Relaxed surfaces of Pt4Te4AlBr3 (P-3m1)

Miller indices refer to the conventional cell with roughly a = 8.0 Å, c = 13.6 Å. A slab's termination, or an adsorbate's site, needn't be the most stable one. Unless it was free, the lattice is the bulk crystal's, which may come from another functional.

A (0001) slab (2 Al, 6 Br, 8 Pt and 8 Te atoms), relaxed in r2SCAN+rVV10 with the first 16 atoms held:
24
Lattice="7.8535 0 0 -3.9268 6.8013 0 0 0 24.8334" pbc="T T F"
Te 1.945 1.123 10.321
Te 5.908 1.123 10.321
Te 3.927 4.555 10.321
Te 0 4.534 10.354
Pt 3.927 2.267 11.514
Pt 0 2.28 11.608
Pt -1.953 5.662 11.608
Pt 1.953 5.662 11.608
Pt 1.974 1.14 13.226
Pt 5.879 1.14 13.226
Pt 3.927 4.522 13.226
Pt 0 4.534 13.319
Te 0 2.246 14.513
Te 3.927 2.267 14.48
Te -1.982 5.678 14.513
Te 1.982 5.678 14.513
Br 0 2.306 7.115
Br -1.929 5.648 7.115
Br 1.929 5.648 7.115
Al 0 4.534 7.529
Al 3.927 2.267 17.305
Br 1.997 1.153 17.718
Br 5.856 1.153 17.718
Br 3.927 4.495 17.718
